Relaxed crystal structures

CaFe(CO3)2 (P-1), relaxed in r2SCAN+U:
{"group": "P-1", "cell": {"a": 4.813, "b": 4.834, "c": 6.035, "alpha": 113.24, "beta": 90.04, "gamma": 118.97}, "sites": [["Ca", "1a", 0, 0, 0], ["Fe", "1f", 0.5, 0, 0.5], ["C", "2i", 0.2456, 0.4869, 0.732], ["O", "2i", 0.0291, 0.5323, 0.2629], ["O", "2i", 0.2725, 0.2333, 0.7316], ["O", "2i", 0.4976, 0.7625, 0.737]]}
